Relaxed structures: amorphous Ta85Ge15 oxide

A learned potential made each cell by melting and quenching, and DFT then relaxed it at 0 K.

A cell of the glass, with its volume free (Ge4O68Ta24), relaxed in r2SCAN+rVV10:
96
Lattice="11.0821 0 0 0 11.0821 0 0 0 11.0821" pbc="T T T"
O 9.002 3.147 0.046
O 3.805 8.954 0.039
Ta 5.765 4.592 0.259
O 0.577 7.444 0.36
O 9.738 0.715 0.546
O 5.604 1.5 0.627
O 7.508 5.599 0.553
O 4.002 3.918 0.731
O 1.683 4.808 0.818
Ta 8.634 7.069 0.961
O 9.938 5.551 1.173
Ta 5.319 8.28 1.222
O 4.855 6.204 1.31
O 1.871 2.042 1.462
O 5.925 10.051 1.478
Ta 8.631 4.039 1.64
O 6.78 3.632 1.66
Ge 3.251 5.337 1.701
O 3.38 11.049 1.699
O 7.136 7.815 1.913
Ta 0.53 6.702 2.171
O 2.409 6.798 2.176
Ta 5.814 0.695 2.333
Ta 9.483 0.437 2.438
O 7.581 1.031 2.572
O 9.656 7.489 2.587
O 8.753 9.824 2.556
O 0.323 0.125 2.72
O 9.616 2.636 2.682
Ta 2.058 0.744 2.884
O 4.379 8.381 2.852
O 5.019 2.276 3.219
O 3.207 4.59 3.328
O 8.487 4.88 3.387
O 0.825 8.157 3.374
O 0.371 5.357 3.572
O 5.053 10.918 3.914
Ta 8.506 8.514 4
O 2.523 2.011 4.13
Ge 4.069 9.51 4.15
O 2.393 10.08 4.205
O 9.539 0.742 4.407
Ta 4.078 3.334 4.366
Ge 9.475 2.456 4.528
O 5.65 4.546 4.588
O 7.734 6.889 4.682
O 9.981 9.042 4.944
Ta 7.433 4.954 4.977
O 7.294 9.528 5.11
O 7.986 3.078 5.161
Ta 0.826 8.659 5.209
O 10.867 3.215 5.25
Ta 0.108 5.123 5.405
O 4.645 8.699 5.583
O 0.029 7.017 5.767
O 2.359 7.716 6.109
O 3.7 2.968 6.229
O 9.357 5.163 6.175
Ge 6.192 8.979 6.341
O 1.69 5.044 6.436
O 0.894 10.037 6.575
O 7.005 4.814 6.965
O 6.703 7.501 7.139
O 4.362 5.325 7.173
Ta 2.765 6.405 7.367
O 2.062 1.144 7.806
O 5.848 9.913 7.79
Ta 3.353 2.449 8
Ta 8.811 4.816 8.036
Ta 5.899 6.067 8.119
O 5.093 1.785 8.244
O 4.283 7.528 8.221
Ta 1.079 10.602 8.379
O 9.198 3.087 8.53
O 10.61 0.555 8.732
O 10.262 5.824 8.73
O 0.139 8.907 8.815
O 1.706 6.663 8.885
O 2.956 9.908 8.898
O 2.691 3.808 9.132
O 7.606 5.769 9.088
Ta 4.824 9.091 9.207
O 7.853 0.97 9.632
Ta 11.078 7.306 9.668
O 5.177 5.637 9.826
Ta 6.087 1.451 9.87
Ta 9.684 1.719 9.978
O 6.292 3.338 10.014
O 5.01 10.88 10.021
O 3.238 1.636 10.241
O 0.374 2.656 10.281
O 6.039 8.197 10.348
O 9.259 7.776 10.455
O 1.306 10.778 10.499
Ta 3.09 10.858 10.858
Ta 2.013 3.136 10.957

A cell of the glass, with its volume free (Ge5O70Ta24), relaxed in r2SCAN+rVV10:
99
Lattice="11.2123 0 0 0 11.2123 0 0 0 11.2123" pbc="T T T"
Ge 1.326 7.764 0.194
O 6.408 4.461 0.488
O 6.048 9.854 0.563
O 10.95 8.331 0.658
O 2.531 8.949 0.688
Ta 5.189 0.381 0.961
O 1.813 6.283 1.027
O 6.819 7.685 1.039
O 8.845 9.819 1.302
O 10.59 1.658 1.486
O 5.17 2.151 1.516
Ta 2.313 4.505 1.554
O 7.849 2.808 1.912
Ta 9.796 3.762 1.89
O 0.379 4.271 2.05
O 4.177 4.683 2.134
O 9.006 5.393 2.128
Ta 7.291 9.157 2.142
Ta 5.87 3.839 2.194
Ge 2.563 9.767 2.21
O 3.877 10.941 2.199
O 6.909 0.105 2.408
O 0.959 10.504 2.438
O 2.367 2.875 2.726
Ta 11.022 0.645 3.04
O 8.4 7.983 3.176
O 6.662 5.162 3.322
Ta 7.865 1.49 3.354
O 2.963 8.599 3.418
O 5.825 9.018 3.468
O 9.622 2.653 3.604
O 9.42 0.049 3.787
O 6.282 2.568 3.847
Ta 8.17 6.207 3.801
O 0.857 1.315 4.352
Ta 1.954 3.011 4.544
O 2.932 4.651 4.678
Ta 4.448 8.703 4.674
O 9.54 5.433 4.772
O 4.228 6.895 5.003
O 0.432 3.877 5.106
O 7.729 1.117 5.274
O 7.168 6.947 5.261
O 3.406 10.234 5.318
O 8.351 9.644 5.748
O 5.288 0.964 5.827
O 7.927 3.668 5.791
Ta 9.858 3.727 5.809
O 2.888 2.036 5.863
Ta 6.425 2.559 5.992
O 5.247 4.069 6.124
O 9.98 1.847 6.221
Ta 3.934 5.369 6.15
Ge 7.246 8.386 6.243
O 5.617 9.04 6.263
Ta 9.211 0.067 6.374
Ta 3.633 0.423 6.485
O 10.828 10.432 6.955
O 10.057 4.509 7.448
O 2.593 4.8 7.378
O 10.958 7.746 7.453
O 2.426 8.474 7.491
O 4.479 6.619 7.554
O 2.076 11.103 7.607
O 7.965 7.64 7.672
O 6.542 2.104 7.804
O 8.233 0.177 7.926
Ta 0.821 9.362 8.081
O 4.515 0.223 8.295
O 2.742 2.256 8.689
Ta 9.55 7.48 8.661
Ta 6.427 0.414 8.799
Ta 3.37 7.417 8.861
O 10.074 2.321 9.035
O 6.585 9.756 9.134
O 4.843 3.952 9.202
Ta 2.493 4.098 9.195
O 8.036 4.091 9.21
Ge 9.934 4.16 9.233
O 10.446 9.091 9.335
O 0.665 4.214 9.373
Ta 2.562 0.524 9.477
O 9.866 5.939 9.644
O 1.49 7.7 9.645
O 6.38 6.549 9.738
O 1.405 10.232 9.722
Ta 6.389 4.668 9.848
O 3.185 5.825 9.816
O 4.503 8.408 9.942
O 8.458 8.322 10.268
Ta 6.412 8.345 10.436
O 6.4 0.977 10.527
O 1.201 1.388 10.576
O 9.831 11.139 10.617
Ta 10.585 1.601 10.666
O 3.831 0.325 10.852
Ge 9.761 9.378 11.052
O 9.874 3.493 11.169
O 2.605 3.677 11.197

A cell of the glass, with its volume free (Ge4O73Ta26), relaxed in r2SCAN+rVV10:
103
Lattice="11.3337 0 0 0 11.3337 0 0 0 11.3337" pbc="T T T"
Ta 9.004 0.842 0.369
O 7.762 7.396 0.468
O 5.926 9.35 0.507
O 2.2 1.675 0.648
Ta 10.456 3.861 0.729
O 0.603 9.452 0.764
O 7.498 1.883 0.877
O 4.703 1.22 0.997
O 4.113 3.674 1.073
O 10.651 2.021 1.19
Ta 5.852 2.901 1.217
O 6.668 4.674 1.2
Ta 1.582 6.398 1.547
Ta 4.592 8.46 1.465
O 0.72 4.544 1.581
Ta 8.033 5.842 1.583
O 3.319 10.124 1.638
O 9.753 11.224 1.834
O 2.71 7.907 2.039
Ta 3.21 0.677 2.07
O 9.339 4.516 2.163
O 5.291 6.917 2.33
O 0.346 7.432 2.41
Ta 1.382 9.301 2.645
O 1.226 11.316 2.585
O 2.712 5.387 2.744
Ta 10.826 1.1 3.027
O 2.912 2.331 3.149
O 6.203 2.621 3.086
O 7.815 6.791 3.184
O 5.615 9.083 3.225
Ta 1.854 3.798 3.349
O 0.239 2.818 3.387
O 9.125 1.801 3.481
O 4.33 0.372 3.609
Ge 7.475 1.68 3.91
O 7.112 11.315 3.896
Ta 6.066 7.132 4.116
O 0.116 9.254 4.116
Ge 5.54 10.593 4.113
O 2.688 9.443 4.195
O 6.118 5.255 4.499
O 11.284 0.65 4.81
O 4.335 7.339 4.994
O 1.887 4.283 5.15
O 7.428 2.557 5.411
O 4.265 3.285 5.558
O 6.831 8.134 5.641
Ta 6.032 3.808 5.706
O 5.053 10.034 5.708
Ge 0.218 8.729 5.783
Ta 3.399 8.778 5.819
O 1.729 7.928 6.175
O 1.947 1.727 6.543
O 10.299 7.749 6.46
Ta 0.243 0.68 6.664
Ta 2.654 3.436 6.723
O 7.153 11.039 6.696
O 0.161 10.171 6.819
O 9.751 1.111 6.943
O 6.319 4.926 7.133
O 2.879 10.308 7.141
Ta 6.517 9.259 7.161
O 4.692 8.259 7.468
O 6.058 2.444 7.59
O 8.339 9.022 7.72
O 1.398 4.431 7.757
Ge 6.64 0.839 7.942
O 9.752 3.581 8.107
O 3.93 3.798 8.106
Ta 9.794 7.915 8.315
O 5.371 11 8.442
O 0.316 1.448 8.496
O 10.884 6.182 8.743
O 8.503 6.542 8.722
Ta 9.816 1.806 8.769
O 2.725 6.711 8.843
Ta 3.36 10.86 8.849
Ta 5.754 4.104 8.863
O 8.003 1.063 9.021
O 0.164 8.643 8.966
O 6.384 8.54 9.239
Ta 4.359 7.508 9.332
Ta 9.312 4.945 9.382
Ta 1.297 5.48 9.356
O 5.316 5.862 9.417
O 3.417 1.342 9.464
O 7.552 4.215 9.463
O 1.571 10.727 9.732
O 3.789 9.351 9.806
O 9.397 8.866 10.152
O 10.258 0.181 10.252
O 2.384 4.124 10.278
O 11.198 4.356 10.311
O 5.376 2.963 10.424
Ta 0.041 9.909 10.372
O 9.445 2.649 10.606
Ta 7.482 8.925 10.754
Ta 3.354 2.664 10.871
O 1.316 6.553 11.048
O 7.93 10.71 11.219
O 9.246 5.374 11.297
O 4.221 7.386 11.262

A cell of the glass, with its volume free (Ge5O70Ta24), relaxed in r2SCAN+rVV10:
99
Lattice="11.1569 0 0 0 11.1569 0 0 0 11.1569" pbc="T T T"
O 5.404 10.91 0.033
Ta 6.963 6.003 0.107
O 5.444 2.857 0.203
Ta 4.276 1.25 0.473
O 0.3 3.761 0.504
O 2.439 5.391 0.515
O 10.757 7.468 0.527
Ta 4.066 4.545 0.566
O 10.875 10.464 0.645
O 7.759 1.324 0.771
O 7.242 4.461 1.027
Ta 1.419 6.961 0.966
O 2.872 0.464 1.439
O 3.306 2.885 1.4
Ta 6.929 10.822 1.369
O 7.262 7.188 1.534
O 2.153 8.153 2.126
O 5.541 0.929 2.186
Ge 0.039 4.224 2.166
O 8.692 9.942 2.233
O 9.953 1.381 2.262
O 4.52 5.344 2.273
O 0.612 5.859 2.315
Ta 10.598 10.721 2.504
O 6.177 9.485 2.574
Ta 2.271 1.773 2.781
O 9.657 3.85 2.91
Ta 8.132 8.165 2.919
O 1.177 3.271 3.109
O 1.017 0.444 3.2
O 9.44 7.143 3.411
O 0.152 9.201 3.461
O 7.472 1.771 3.798
Ta 9.296 2.178 3.832
O 5.478 3.515 3.925
Ge 5.004 5.17 3.918
O 3.829 8.28 3.971
Ta 5.53 1.662 4.125
O 3.512 1.79 4.106
Ta 1.851 8.537 4.091
O 6.531 6.019 4.313
O 9.61 0.202 4.439
Ta 5.386 9.17 4.417
O 7.355 8.625 4.602
O 5.029 10.925 4.586
O 3.712 5.557 5.005
O 1.507 7.041 5.058
O 10.53 2.441 5.312
O 2.183 9.88 5.388
O 8.818 4.382 5.464
Ge 7.474 5.473 5.738
O 5.779 1.751 5.97
O 0.596 4.706 6.2
Ta 2.25 5.572 6.262
O 5.587 8.638 6.253
Ge 10.242 3.789 6.386
O 9.317 9.243 6.389
Ta 9.434 11.146 6.419
O 0.217 0.039 6.585
O 7.373 10.709 6.59
O 8.424 1.672 6.709
O 6.282 4.629 6.698
O 7.997 6.817 6.686
Ta 7.483 8.683 6.768
Ta 1.946 10.736 7.117
O 2.872 1.201 7.174
O 3.325 4.214 7.249
Ta 6.707 1.246 7.545
O 2.246 6.726 7.68
O 2.963 9.277 7.905
O 10.001 3.573 8.067
O 5.169 2.653 8.183
Ta 5.307 4.651 8.322
O 4.708 6.446 8.365
Ta 3.134 2.616 8.485
O 9.486 11.083 8.456
O 7.214 8.768 8.597
O 5.798 11.085 8.592
O 1.41 3.12 8.955
Ta 3.403 7.796 8.962
O 1.217 10.859 8.964
O 7.417 1.982 9.215
O 10.555 8.837 9.313
O 6.689 4.618 9.615
O 11.053 5.59 9.551
Ge 6.188 9.772 9.698
O 3.867 4.144 9.759
Ta 10.739 10.843 9.808
Ta 10.84 3.471 9.851
O 4.807 8.694 9.863
O 3.434 1.415 9.967
Ta 10.156 7.152 9.954
O 10.72 1.574 10.146
O 8.348 6.751 10.14
O 2.172 7.63 10.384
O 9.071 3.707 10.592
Ta 7.425 2.862 10.85
O 7.443 9.775 10.999
O 5.106 6.101 11.082
